Relaxed crystal structures

GeS2 (Fdd2), relaxed in HSE06+D3:
{"group": "Fdd2", "cell": {"a": 11.674, "b": 22.305, "c": 6.781}, "sites": [["Ge", "8a", 0, 0, 0], ["Ge", "16b", 0.1265, 0.1117, 0.2671], ["S", "16b", 0.0478, 0.4251, 0.3002], ["S", "16b", 0.0575, 0.3721, 0.8208], ["S", "16b", 0.0894, 0.2697, 0.4132]]}

SnSe2 (Fdd2), relaxed in HSE06+D3:
{"group": "Fdd2", "cell": {"a": 12.993, "b": 24.67, "c": 7.259}, "sites": [["Sn", "8a", 0, 0, 0], ["Sn", "16b", 0.1384, 0.1078, 0.2725], ["Se", "16b", 0.0385, 0.422, 0.2828], ["Se", "16b", 0.0471, 0.3719, 0.8452], ["Se", "16b", 0.0813, 0.2617, 0.4213]]}

SnS2 (Fdd2), relaxed in HSE06+D3:
{"group": "Fdd2", "cell": {"a": 12.57, "b": 23.785, "c": 7.008}, "sites": [["Sn", "8a", 0, 0, 0], ["Sn", "16b", 0.1354, 0.1086, 0.2777], ["S", "16b", 0.0405, 0.422, 0.2956], ["S", "16b", 0.0477, 0.3724, 0.8416], ["S", "16b", 0.0873, 0.2645, 0.423]]}

SnS2 (Fdd2), relaxed in r2SCAN:
{"group": "Fdd2", "cell": {"a": 12.775, "b": 24.309, "c": 7.441}, "sites": [["Sn", "8a", 0, 0, 0], ["Sn", "16b", 0.1274, 0.1111, 0.2689], ["S", "16b", 0.0446, 0.4239, 0.3054], ["S", "16b", 0.056, 0.3721, 0.8191], ["S", "16b", 0.0913, 0.2689, 0.4155]]}

GeSe2 (Fdd2), relaxed in HSE06+D3:
{"group": "Fdd2", "cell": {"a": 12.237, "b": 23.373, "c": 7.017}, "sites": [["Ge", "8a", 0, 0, 0], ["Ge", "16b", 0.1208, 0.139, -0.0167], ["Se", "16b", 0.047, 0.075, 0.2103], ["Se", "16b", 0.056, 0.1282, 0.6701], ["Se", "16b", 0.0842, 0.2324, 0.0878]]}

SiS2 (Fdd2), relaxed in HSE06+D3:
{"group": "Fdd2", "cell": {"a": 11.254, "b": 21.602, "c": 6.699}, "sites": [["Si", "8a", 0, 0, 0], ["Si", "16b", 0.1231, 0.1129, 0.2609], ["S", "16b", 0.05, 0.4265, 0.3047], ["S", "16b", 0.0612, 0.372, 0.8074], ["S", "16b", 0.0916, 0.272, 0.4089]]}

SiSe2 (Fdd2), relaxed in HSE06+D3:
{"group": "Fdd2", "cell": {"a": 11.888, "b": 22.781, "c": 6.958}, "sites": [["Si", "8a", 0, 0, 0], ["Si", "16b", 0.1256, 0.1124, 0.2609], ["Se", "16b", 0.0495, 0.4263, 0.2944], ["Se", "16b", 0.0598, 0.3724, 0.817], ["Se", "16b", 0.0867, 0.2702, 0.4079]]}
